Relaxed surfaces of Cr5O12 (P213)

Miller indices refer to the conventional cell with roughly a = 10.1 Å. A slab's termination, or an adsorbate's site, needn't be the most stable one. Unless it was free, the lattice is the bulk crystal's, which may come from another functional.

A (111) slab with NH3 added as an adsorbate (40 Cr, 3 H, 1 N and 96 O atoms), relaxed in r2SCAN+U with the first 37 atoms held:
140
Lattice="-7.1449 12.3846 0 -14.2998 0 0 0 0 26.5791" pbc="T T F"
O -15.721 2.975 5.84
O -9.029 9.663 5.834
O -18.154 12.11 5.826
Cr -18.408 11.858 7.348
Cr -15.374 2.894 7.363
O -13.72 6.63 7.358
O -16.004 8.566 7.358
O -13.19 9.579 7.36
Cr -9.13 10.013 7.355
O -13.75 2.476 7.54
O -19.587 10.664 7.521
O -9.579 11.63 7.523
Cr -7.161 4.136 7.642
O -15.632 4.391 8.042
O -10.297 9.047 8.042
O -16.992 11.323 8.037
O -11.696 0.899 8.093
O -2.082 1.802 8.117
O -12.184 4.619 8.109
O -18.515 8.24 8.11
O -7.68 9.689 8.109
O -12.218 11.918 8.105
Cr -3.511 0.542 8.332
O -7.578 2.546 8.326
Cr -12.082 2.764 8.336
O -5.578 4.563 8.337
O -8.33 5.292 8.318
Cr -5.874 9.083 8.334
Cr -12.97 6.046 8.594
Cr -16.886 8.207 8.594
Cr -13.059 10.525 8.592
O -4.662 2.098 8.992
O -10.164 2.99 8.989
O -6.642 7.307 8.988
O -16.504 6.712 9.162
O -11.865 7.124 9.164
O -14.545 10.941 9.163
Cr -8.794 2.312 9.535
Cr -4.768 3.62 9.539
Cr -7.913 6.454 9.531
O -8.946 0.735 9.767
O -3.328 4.278 9.785
Cr -15.806 5.053 9.808
O -14.035 5.691 9.835
O -9.201 7.374 9.763
Cr -10.78 8.56 9.817
O -16.66 9.305 9.838
O -12.217 9.779 9.833
Cr -16.331 11.159 9.798
O -3.226 0.164 10.146
O -12.553 2.698 10.146
O -5.691 9.535 10.145
O -15.122 3.344 10.575
O -9.625 10.015 10.577
O -18.164 11.448 10.56
O -8.277 3.017 10.905
O -5.656 3.706 10.895
O -7.563 5.624 10.882
Cr -13.717 2.933 11.309
Cr -19.216 10.44 11.303
Cr -9.974 11.433 11.312
O -16.149 5.61 11.64
O -11.03 8.004 11.665
O -15.725 11.187 11.657
Cr -7.164 4.118 12.091
O -13.911 1.532 12.154
O -20.335 11.3 12.15
O -8.671 11.976 12.16
O -13.267 4.104 12.342
O -18.397 9.479 12.332
O -11.213 11.224 12.347
O -6.154 5.433 13.041
O -6.485 2.657 13.133
Cr -14.308 0.024 13.239
O -8.745 4.302 13.158
Cr -16.29 5.984 13.207
Cr -11.301 7.688 13.237
Cr -15.306 11.138 13.217
O -12.547 6.617 13.32
O -16.594 7.592 13.329
O -13.758 10.616 13.314
O -8.304 0.294 13.855
O -3.255 5.101 13.86
O -9.953 7.047 13.928
O -14.933 5.595 14.011
O -11.666 9.067 14.033
O -4.895 7.571 14.09
Cr -17.765 8.878 14.139
O -16.305 10.154 14.053
O -5.3 0.473 14.164
O -11.239 4.387 14.197
Cr -13.082 4.992 14.161
Cr -12.059 10.948 14.155
Cr -5.955 6.363 14.388
O -12.753 0.345 14.453
O -1.068 1.218 14.458
Cr -5.816 1.99 14.484
Cr -9.664 4.074 14.513
O -7.657 10.921 14.467
O -13.766 3.276 14.93
O -7.363 7.014 14.851
O -18.915 10.303 14.926
O -4.557 2.878 15.025
O -10.257 11.234 14.955
O -9.533 2.538 15.051
Cr -15.033 2.451 15.491
Cr -8.881 10.592 15.509
Cr -19.009 11.817 15.488
Cr -8.592 0.91 15.593
O -7.004 1.974 15.636
Cr -3.671 4.519 15.577
O -5.404 5.346 15.576
O -10.394 0.063 15.701
O -2.011 3.417 15.706
O -9.068 5.09 15.672
Cr -9.132 7.015 15.721
O -9.016 9.002 15.74
O -12.818 10.653 15.83
O -13.047 5.732 15.852
O -17.222 8.371 15.858
O -10.722 7.042 16.655
O -15.024 12.105 16.744
O -17.373 5.749 16.766
O -14.629 1.754 17.029
O -8.474 11.307 17.038
O -19.825 11.823 17.017
Cr -11.914 5.887 17.127
Cr -17.803 7.407 17.123
Cr -13.387 11.588 17.13
O -5.091 7.563 17.246
O -5.298 0.461 17.321
Cr -14.304 0.051 17.425
O -11.226 4.482 17.399
N -8.106 6.933 17.536
H -7.111 7.17 17.468
H -8.18 5.984 17.889
H -8.547 7.542 18.217
O -12.645 6.392 18.423
O -13.419 10.735 18.445
O -17.122 7.82 18.471

A (111) slab with NH3 added as an adsorbate (40 Cr, 3 H, 1 N and 96 O atoms), relaxed in r2SCAN+U with the first 40 atoms held:
140
Lattice="-7.1449 12.3846 0 -14.2998 0 0 0 0 26.5791" pbc="T T F"
O -12.849 6.628 5.826
O -16.439 7.806 5.837
O -13.627 10.33 5.831
O -5.614 0.322 6.268
O -11.228 4.686 6.276
O -4.633 7.374 6.263
Cr -0.012 0.003 6.649
Cr -11.924 5.961 6.9
Cr -17.488 7.335 6.9
Cr -13.513 11.469 6.899
O -14.673 1.658 7.171
O -8.413 11.25 7.172
O -19.844 11.862 7.167
O -17.071 5.673 7.381
O -10.7 7.154 7.386
O -15.159 11.932 7.383
O -12.83 5.514 8.262
O -17.431 8.336 8.266
O -12.671 10.915 8.263
O -6.919 1.691 8.395
O -9.383 5.137 8.391
O -5.167 5.566 8.395
O -10.466 0.146 8.455
Cr -8.617 0.846 8.465
O -2.059 3.26 8.462
Cr -3.593 4.509 8.467
Cr -9.275 7.032 8.469
O -8.959 8.981 8.457
Cr -15.067 2.333 8.712
Cr -8.799 10.565 8.709
Cr -19.06 11.876 8.705
O -9.359 2.584 9.079
O -4.72 2.996 9.077
O -7.4 6.813 9.078
O -18.962 10.355 9.249
O -13.796 3.179 9.253
O -10.164 11.247 9.252
Cr -5.846 1.954 9.621
Cr -9.7 4.08 9.621
Cr -5.934 6.36 9.622
O -12.792 0.425 9.729
O -1.137 1.109 9.74
O -7.551 10.858 9.732
Cr -13.082 4.905 9.98
O -14.903 5.634 10.031
Cr -17.826 8.873 9.982
O -11.742 9.06 10.033
O -16.28 10.082 10.04
Cr -12.016 11.003 9.981
O -5.134 0.545 10.072
O -11.277 4.177 10.068
O -5.07 7.682 10.077
O -8.388 0.255 10.228
O -3.195 5.014 10.225
O -9.915 7.114 10.224
O -12.499 6.573 10.767
O -16.68 7.527 10.768
O -13.756 10.686 10.772
Cr -0.005 0.001 10.913
O -6.658 2.609 10.904
O -8.728 4.451 10.908
O -6.106 5.329 10.902
Cr -16.266 5.944 10.875
Cr -11.333 7.721 10.872
Cr -15.336 11.114 10.884
O -13.387 4.138 11.787
O -18.307 9.541 11.787
O -11.203 11.106 11.791
O -14.028 1.546 11.976
Cr -7.166 4.121 11.979
O -20.257 11.364 11.982
O -8.639 11.838 11.965
O -16.073 5.536 12.433
O -11.074 8.088 12.43
O -15.788 11.156 12.442
Cr -13.753 2.931 12.81
Cr -19.173 10.457 12.812
Cr -9.964 11.376 12.808
O -8.291 3.056 13.206
O -5.676 3.664 13.196
O -7.487 5.638 13.215
O -15.079 3.327 13.678
O -9.63 10.018 13.653
O -18.182 11.431 13.672
O -12.478 2.663 13.841
O -5.72 9.462 13.844
O -3.217 0.208 13.864
O -3.303 4.147 14.262
Cr -15.829 5.04 14.332
O -9.15 7.405 14.287
Cr -10.774 8.544 14.326
O -8.966 0.774 14.37
O -14.079 5.755 14.388
O -16.676 9.301 14.393
O -12.246 9.723 14.374
Cr -16.335 11.178 14.36
Cr -4.765 3.547 14.539
Cr -8.792 2.356 14.594
Cr -7.886 6.463 14.563
O -16.743 6.639 14.826
O -11.731 6.992 14.824
O -14.513 11.081 14.847
O -4.686 2.013 15.074
O -10.189 3.022 15.108
O -6.616 7.316 15.135
Cr -12.888 6.036 15.53
Cr -16.982 8.118 15.535
Cr -13.094 10.577 15.537
Cr -12.073 2.732 15.644
Cr -5.906 9.108 15.642
Cr -3.492 0.538 15.663
O -7.635 2.637 15.823
O -5.472 4.48 15.798
O -8.318 5.365 15.809
O -2.154 1.841 16.023
O -12.196 4.569 15.996
O -7.695 9.616 16.027
O -12.181 11.915 16.012
O -11.611 0.936 16.072
O -15.665 4.433 16.143
O -18.594 8.231 16.067
O -10.328 8.993 16.139
O -16.943 11.306 16.171
O -13.794 2.442 16.362
O -19.601 10.72 16.388
O -9.547 11.6 16.446
Cr -7.101 4.245 16.551
Cr -15.366 2.893 16.721
Cr -9.148 10.003 16.747
O -13.481 6.722 16.798
O -16.052 8.288 16.773
O -13.369 9.696 16.793
Cr -18.411 11.843 16.757
H -5.867 6.289 17.483
N -6.532 5.701 17.988
O -15.566 2.913 18.274
H -7.295 6.298 18.297
O -9.048 9.761 18.293
O -18.294 11.987 18.311
H -6.048 5.368 18.818

A (111) slab with NH3 added as an adsorbate (40 Cr, 3 H, 1 N and 96 O atoms), relaxed in r2SCAN+U with the first 37 atoms held:
140
Lattice="-7.1449 12.3846 0 -14.2998 0 0 0 0 26.5791" pbc="T T F"
O -15.721 2.975 5.84
O -9.029 9.663 5.834
O -18.154 12.11 5.826
Cr -18.408 11.858 7.348
Cr -15.374 2.894 7.363
O -13.72 6.63 7.358
O -16.004 8.566 7.358
O -13.19 9.579 7.36
Cr -9.13 10.013 7.355
O -13.75 2.476 7.54
O -19.587 10.664 7.521
O -9.579 11.63 7.523
Cr -7.161 4.136 7.642
O -15.632 4.391 8.042
O -10.297 9.047 8.042
O -16.992 11.323 8.037
O -11.696 0.899 8.093
O -2.082 1.802 8.117
O -12.184 4.619 8.109
O -18.515 8.24 8.11
O -7.68 9.689 8.109
O -12.218 11.918 8.105
Cr -3.511 0.542 8.332
O -7.578 2.546 8.326
Cr -12.082 2.764 8.336
O -5.578 4.563 8.337
O -8.33 5.292 8.318
Cr -5.874 9.083 8.334
Cr -12.97 6.046 8.594
Cr -16.886 8.207 8.594
Cr -13.059 10.525 8.592
O -4.662 2.098 8.992
O -10.164 2.99 8.989
O -6.642 7.307 8.988
O -16.504 6.712 9.162
O -11.865 7.124 9.164
O -14.545 10.941 9.163
Cr -8.792 2.313 9.534
Cr -4.765 3.621 9.54
Cr -7.91 6.455 9.53
O -8.95 0.738 9.767
O -3.325 4.28 9.776
Cr -15.805 5.05 9.805
O -14.034 5.686 9.835
O -9.202 7.37 9.776
Cr -10.784 8.559 9.807
O -16.658 9.304 9.839
O -12.218 9.777 9.832
Cr -16.331 11.162 9.813
O -3.221 0.16 10.142
O -5.695 9.521 10.145
O -12.564 2.695 10.15
O -15.137 3.316 10.556
O -9.642 10 10.59
O -18.167 11.429 10.572
O -8.254 3.02 10.895
O -5.634 3.712 10.91
O -7.533 5.63 10.875
Cr -13.741 2.911 11.304
Cr -19.223 10.422 11.309
Cr -9.991 11.427 11.313
O -11.09 7.981 11.639
O -16.122 5.57 11.654
O -15.727 11.23 11.67
Cr -7.154 4.132 12.089
O -20.351 11.282 12.147
O -13.929 1.511 12.151
O -8.69 11.957 12.17
O -13.323 4.096 12.341
O -18.425 9.454 12.347
O -11.242 11.236 12.335
O -8.789 4.38 13.037
O -6.225 5.464 13.123
O -6.526 2.671 13.155
Cr -16.301 5.956 13.214
Cr -11.349 7.678 13.206
Cr -15.315 11.145 13.24
Cr -7.168 12.374 13.241
O -12.594 6.616 13.324
O -16.63 7.557 13.304
O -13.766 10.599 13.324
O -8.293 0.244 13.942
O -3.266 5.063 13.85
O -9.959 7.016 13.865
O -11.68 9.054 14.003
O -16.323 10.133 14.034
O -11.27 4.381 14.098
Cr -13.12 4.96 14.143
O -14.956 5.587 14.061
O -5.341 0.47 14.185
O -4.924 7.572 14.168
Cr -17.759 8.859 14.155
Cr -12.088 10.956 14.156
Cr -9.69 4.068 14.384
O -12.784 0.304 14.467
O -1.077 1.184 14.452
Cr -5.852 1.991 14.503
Cr -5.979 6.365 14.481
O -7.676 10.864 14.461
O -9.536 2.521 14.828
O -13.77 3.248 14.937
O -10.262 11.223 14.92
O -4.577 2.867 15.028
O -7.379 7.007 15.019
O -18.892 10.283 14.964
Cr -15.036 2.408 15.492
Cr -8.917 10.537 15.488
Cr -19.031 11.797 15.513
Cr -3.657 4.496 15.582
O -9.084 5.043 15.583
O -5.375 5.335 15.626
Cr -9.243 6.96 15.58
Cr -8.662 0.991 15.729
O -7.021 2 15.667
O -2.018 3.365 15.699
O -9.115 8.945 15.704
O -10.445 0.095 15.751
O -17.12 8.339 15.827
O -12.757 10.621 15.844
O -12.961 5.693 15.86
O -17.288 5.703 16.74
O -15.033 12.001 16.685
O -10.607 6.855 16.769
O -14.649 1.698 17.026
O -8.519 11.243 17.022
O -19.862 11.787 17.038
Cr -11.834 5.659 17.122
Cr -17.654 7.382 17.125
Cr -13.429 11.535 17.127
O -11.186 4.2 17.233
O -4.915 7.575 17.31
O -5.394 0.44 17.376
Cr -7.201 12.369 17.424
N -9.11 1.961 17.517
H -9.889 2.626 17.451
H -8.283 2.487 17.791
H -9.298 1.28 18.247
O -16.903 7.777 18.443
O -13.486 10.656 18.428
O -12.526 6.04 18.473

A (111) slab with NH3 added as an adsorbate (40 Cr, 3 H, 1 N and 96 O atoms), relaxed in r2SCAN+U with the first 37 atoms held:
140
Lattice="-7.1449 12.3846 0 -14.2998 0 0 0 0 26.5791" pbc="T T F"
O -15.721 2.975 5.84
O -9.029 9.663 5.834
O -18.154 12.11 5.826
Cr -18.408 11.858 7.348
Cr -15.374 2.894 7.363
O -13.72 6.63 7.358
O -16.004 8.566 7.358
O -13.19 9.579 7.36
Cr -9.13 10.013 7.355
O -13.75 2.476 7.54
O -19.587 10.664 7.521
O -9.579 11.63 7.523
Cr -7.161 4.136 7.642
O -15.632 4.391 8.042
O -10.297 9.047 8.042
O -16.992 11.323 8.037
O -11.696 0.899 8.093
O -2.082 1.802 8.117
O -12.184 4.619 8.109
O -18.515 8.24 8.11
O -7.68 9.689 8.109
O -12.218 11.918 8.105
Cr -3.511 0.542 8.332
O -7.578 2.546 8.326
Cr -12.082 2.764 8.336
O -5.578 4.563 8.337
O -8.33 5.292 8.318
Cr -5.874 9.083 8.334
Cr -12.97 6.046 8.594
Cr -16.886 8.207 8.594
Cr -13.059 10.525 8.592
O -4.662 2.098 8.992
O -10.164 2.99 8.989
O -6.642 7.307 8.988
O -16.504 6.712 9.162
O -11.865 7.124 9.164
O -14.545 10.941 9.163
Cr -8.79 2.328 9.548
Cr -4.772 3.62 9.545
Cr -7.9 6.445 9.548
O -8.931 0.751 9.793
O -3.338 4.289 9.794
Cr -15.805 5.045 9.802
O -14.037 5.684 9.83
O -9.196 7.357 9.786
Cr -10.783 8.558 9.802
O -16.659 9.308 9.834
O -12.216 9.778 9.83
Cr -16.327 11.163 9.798
O -3.228 0.148 10.134
O -12.572 2.679 10.138
O -5.702 9.547 10.133
O -15.165 3.297 10.511
O -18.151 11.453 10.547
O -9.638 9.982 10.588
O -8.284 3.062 10.912
O -5.657 3.706 10.906
O -7.522 5.639 10.914
Cr -13.764 2.923 11.274
Cr -19.208 10.445 11.283
Cr -9.974 11.42 11.303
O -11.14 7.971 11.615
O -16.057 5.562 11.672
O -15.721 11.155 11.658
Cr -7.143 4.112 12.136
O -20.302 11.317 12.123
O -8.653 11.949 12.11
O -13.946 1.559 12.158
O -13.371 4.161 12.259
O -18.394 9.453 12.302
O -11.208 11.242 12.352
O -6.5 2.602 13.127
Cr -0.012 0 13.25
O -6.134 5.353 13.227
Cr -16.248 5.942 13.23
Cr -11.31 7.695 13.197
Cr -15.327 11.105 13.225
O -8.675 4.31 13.269
O -16.711 7.506 13.329
O -13.757 10.669 13.349
O -12.484 6.577 13.42
O -9.848 7.11 13.776
O -8.411 0.252 13.863
O -11.281 4.162 13.907
O -3.161 4.963 13.854
O -11.675 9.065 13.989
O -16.295 10.057 14.03
Cr -13.089 4.879 14.088
O -14.881 5.676 14.087
O -5.09 7.67 14.111
Cr -17.839 8.881 14.083
O -5.24 0.498 14.214
Cr -12.02 10.969 14.17
O -12.774 0.357 14.431
O -1.123 1.098 14.435
O -7.619 10.857 14.38
Cr -5.848 1.983 14.513
Cr -9.755 4.028 14.485
Cr -5.959 6.345 14.531
O -13.868 3.216 14.773
O -18.901 10.306 14.868
O -10.225 11.17 14.942
O -9.567 2.539 15.119
O -4.67 2.959 15.092
O -7.412 6.778 15.128
Cr -15.036 2.326 15.464
Cr -8.811 10.558 15.48
Cr -19.073 11.805 15.492
Cr -8.677 0.851 15.609
O -7.057 1.898 15.625
Cr -3.553 4.446 15.586
Cr -9.325 7.053 15.557
O -9.499 5.137 15.687
O -5.146 5.52 15.715
O -8.918 8.948 15.712
O -10.465 0.079 15.781
O -2.072 3.222 15.777
O -17.304 8.285 15.828
O -12.786 10.654 15.835
O -12.697 5.312 15.877
O -10.875 7.307 16.493
O -16.911 5.735 16.578
O -13.581 7.742 16.606
O -15.086 11.991 16.692
O -14.474 1.698 16.903
Cr -12.426 6.648 16.862
O -8.403 11.286 16.93
O -19.924 11.706 16.927
Cr -17.085 7.314 17.135
Cr -13.456 11.51 17.138
O -5.433 0.405 17.443
H -14.833 7.833 17.453
Cr -14.311 0.046 17.742
O -15.703 7.776 17.999
O -18.308 7.417 18.102
O -12.459 6.179 18.358
O -13.535 10.585 18.407
N -14.428 0.742 19.415
H -14.536 1.728 19.613
H -14.37 0.203 20.271

A (111) slab with NH3 added as an adsorbate (40 Cr, 3 H, 1 N and 96 O atoms), relaxed in r2SCAN+U with the first 37 atoms held:
140
Lattice="-7.1449 12.3846 0 -14.2998 0 0 0 0 26.5791" pbc="T T F"
O -15.721 2.975 5.84
O -9.029 9.663 5.834
O -18.154 12.11 5.826
Cr -18.408 11.858 7.348
Cr -15.374 2.894 7.363
O -13.72 6.63 7.358
O -16.004 8.566 7.358
O -13.19 9.579 7.36
Cr -9.13 10.013 7.355
O -13.75 2.476 7.54
O -19.587 10.664 7.521
O -9.579 11.63 7.523
Cr -7.161 4.136 7.642
O -15.632 4.391 8.042
O -10.297 9.047 8.042
O -16.992 11.323 8.037
O -11.696 0.899 8.093
O -2.082 1.802 8.117
O -12.184 4.619 8.109
O -18.515 8.24 8.11
O -7.68 9.689 8.109
O -12.218 11.918 8.105
Cr -3.511 0.542 8.332
O -7.578 2.546 8.326
Cr -12.082 2.764 8.336
O -5.578 4.563 8.337
O -8.33 5.292 8.318
Cr -5.874 9.083 8.334
Cr -12.97 6.046 8.594
Cr -16.886 8.207 8.594
Cr -13.059 10.525 8.592
O -4.662 2.098 8.992
O -10.164 2.99 8.989
O -6.642 7.307 8.988
O -16.504 6.712 9.162
O -11.865 7.124 9.164
O -14.545 10.941 9.163
Cr -8.792 2.312 9.534
Cr -4.766 3.621 9.541
Cr -7.91 6.454 9.529
O -8.951 0.737 9.764
O -3.326 4.28 9.777
Cr -15.805 5.05 9.805
O -14.034 5.686 9.835
O -9.202 7.369 9.779
Cr -10.784 8.559 9.807
O -16.658 9.304 9.839
O -12.218 9.777 9.832
Cr -16.331 11.162 9.812
O -3.225 0.158 10.141
O -5.696 9.52 10.145
O -12.565 2.695 10.15
O -15.137 3.316 10.555
O -9.643 9.999 10.59
O -18.168 11.429 10.571
O -8.254 3.017 10.894
O -5.634 3.708 10.911
O -7.53 5.628 10.872
Cr -13.741 2.911 11.304
Cr -19.224 10.422 11.308
Cr -9.994 11.426 11.312
O -11.095 7.98 11.639
O -16.12 5.569 11.655
O -15.729 11.23 11.669
Cr -7.156 4.131 12.088
O -20.353 11.282 12.146
O -13.931 1.512 12.151
O -8.692 11.958 12.166
O -13.325 4.097 12.34
O -18.426 9.455 12.345
O -11.242 11.235 12.336
O -8.796 4.385 13.028
O -6.229 5.463 13.123
O -6.536 2.672 13.161
Cr -16.3 5.955 13.215
Cr -11.352 7.678 13.207
Cr -15.315 11.144 13.238
Cr -7.172 12.373 13.239
O -12.596 6.616 13.332
O -16.63 7.556 13.304
O -13.766 10.595 13.319
O -3.266 5.063 13.85
O -8.288 0.242 13.94
O -9.96 7.017 13.863
O -11.68 9.054 14.004
O -16.324 10.133 14.033
O -11.271 4.378 14.099
Cr -13.121 4.957 14.144
O -14.956 5.587 14.064
O -5.345 0.47 14.186
O -4.923 7.57 14.164
Cr -17.759 8.859 14.153
Cr -12.091 10.957 14.156
O -1.084 1.182 14.449
Cr -9.69 4.068 14.379
O -12.79 0.302 14.465
Cr -5.858 1.991 14.506
Cr -5.98 6.366 14.479
O -7.682 10.861 14.457
O -9.529 2.521 14.82
O -13.774 3.243 14.931
O -10.266 11.223 14.924
O -4.583 2.867 15.028
O -7.378 7.013 15.017
O -18.897 10.28 14.96
Cr -15.04 2.405 15.488
Cr -8.92 10.535 15.487
Cr -19.035 11.795 15.508
Cr -3.66 4.495 15.581
O -9.08 5.043 15.575
O -5.377 5.337 15.625
Cr -9.241 6.958 15.577
O -10.448 0.093 15.737
Cr -8.665 0.987 15.727
O -7.024 1.996 15.673
O -2.022 3.364 15.697
O -9.119 8.944 15.703
O -17.123 8.339 15.825
O -12.764 10.619 15.841
O -12.959 5.678 15.866
O -17.291 5.703 16.738
O -15.042 11.992 16.681
O -10.606 6.85 16.766
O -14.652 1.695 17.022
O -8.516 11.24 17.02
O -19.859 11.788 17.036
Cr -11.826 5.65 17.124
Cr -17.657 7.381 17.123
Cr -13.44 11.525 17.127
O -11.169 4.195 17.233
O -4.918 7.575 17.308
O -5.407 0.43 17.388
H -9.836 2.673 17.441
Cr -7.2 12.367 17.42
N -9.126 1.939 17.516
H -8.274 2.362 17.87
H -9.427 1.256 18.204
O -16.905 7.777 18.441
O -13.501 10.638 18.423
O -12.517 6.027 18.477

A (111) slab (40 Cr and 96 O atoms), relaxed in r2SCAN+U with the first 37 atoms held:
136
Lattice="-7.1449 12.3846 0 -14.2998 0 0 0 0 26.5791" pbc="T T F"
O -15.721 2.975 5.84
O -9.029 9.663 5.834
O -18.154 12.11 5.826
Cr -18.408 11.858 7.348
Cr -15.374 2.894 7.363
O -13.72 6.63 7.358
O -16.004 8.566 7.358
O -13.19 9.579 7.36
Cr -9.13 10.013 7.355
O -13.75 2.476 7.54
O -19.587 10.664 7.521
O -9.579 11.63 7.523
Cr -7.161 4.136 7.642
O -15.632 4.391 8.042
O -10.297 9.047 8.042
O -16.992 11.323 8.037
O -11.696 0.899 8.093
O -2.082 1.802 8.117
O -12.184 4.619 8.109
O -18.515 8.24 8.11
O -7.68 9.689 8.109
O -12.218 11.918 8.105
Cr -3.511 0.542 8.332
O -7.578 2.546 8.326
Cr -12.082 2.764 8.336
O -5.578 4.563 8.337
O -8.33 5.292 8.318
Cr -5.874 9.083 8.334
Cr -12.97 6.046 8.594
Cr -16.886 8.207 8.594
Cr -13.059 10.525 8.592
O -4.662 2.098 8.992
O -10.164 2.99 8.989
O -6.642 7.307 8.988
O -16.504 6.712 9.162
O -11.865 7.124 9.164
O -14.545 10.941 9.163
Cr -8.792 2.315 9.537
Cr -4.769 3.621 9.542
Cr -7.91 6.452 9.533
O -8.946 0.738 9.771
O -3.328 4.278 9.778
Cr -15.806 5.049 9.806
O -14.035 5.689 9.835
O -9.202 7.369 9.771
Cr -10.78 8.56 9.805
O -16.658 9.305 9.838
O -12.215 9.78 9.831
Cr -16.333 11.16 9.799
O -3.227 0.154 10.143
O -12.556 2.694 10.149
O -5.693 9.525 10.144
O -15.125 3.328 10.567
O -9.624 10.003 10.578
O -18.162 11.433 10.57
O -8.263 3.025 10.898
O -5.648 3.718 10.905
O -7.55 5.628 10.886
Cr -13.726 2.916 11.308
Cr -19.218 10.425 11.307
Cr -9.975 11.425 11.309
O -16.142 5.574 11.646
O -11.07 8.008 11.645
O -15.718 11.199 11.65
Cr -7.161 4.127 12.109
O -20.341 11.285 12.15
O -13.915 1.514 12.15
O -8.673 11.965 12.155
O -13.289 4.091 12.346
O -18.416 9.455 12.34
O -11.214 11.216 12.344
O -8.772 4.285 13.134
O -6.232 5.459 13.138
Cr -0.009 0 13.244
O -6.497 2.663 13.151
Cr -16.299 5.957 13.209
Cr -11.322 7.684 13.209
Cr -15.303 11.132 13.21
O -12.548 6.601 13.308
O -16.626 7.561 13.302
O -13.754 10.608 13.298
O -8.302 0.28 13.867
O -3.255 5.065 13.862
O -9.922 7.04 13.861
O -14.94 5.59 14.027
O -11.677 9.048 14.022
O -16.303 10.136 14.024
O -5.305 0.469 14.164
O -11.256 4.358 14.171
Cr -13.101 4.969 14.158
O -4.919 7.572 14.164
Cr -17.759 8.854 14.151
Cr -12.067 10.951 14.152
O -12.761 0.31 14.462
O -1.059 1.198 14.455
Cr -5.824 1.985 14.498
Cr -9.682 4.048 14.492
Cr -5.975 6.365 14.492
O -7.678 10.885 14.458
O -9.532 2.521 15.037
O -4.57 2.869 15.044
O -13.76 3.266 14.954
O -7.368 7.007 15.04
O -18.896 10.279 14.95
O -10.27 11.228 14.956
Cr -15.022 2.416 15.503
Cr -8.902 10.562 15.505
Cr -19.01 11.794 15.503
Cr -8.596 0.893 15.605
Cr -3.643 4.503 15.597
O -9.097 5.085 15.64
O -5.361 5.342 15.636
Cr -9.245 6.991 15.598
O -10.402 0.056 15.718
O -7.008 1.956 15.652
O -2.008 3.367 15.719
O -9.08 8.971 15.72
O -13.004 5.768 15.833
O -17.114 8.357 15.821
O -12.833 10.634 15.814
O -17.274 5.721 16.741
O -10.637 6.953 16.739
O -15.029 12.086 16.751
O -14.627 1.701 17.031
O -8.484 11.27 17.029
O -19.833 11.793 17.027
Cr -11.896 5.787 17.126
Cr -17.647 7.398 17.123
Cr -13.393 11.559 17.127
O -5.294 0.421 17.328
O -11.275 4.341 17.296
O -4.908 7.592 17.304
Cr -0.014 -0.001 17.452
O -12.61 6.226 18.449
O -16.898 7.8 18.439
O -13.425 10.691 18.431
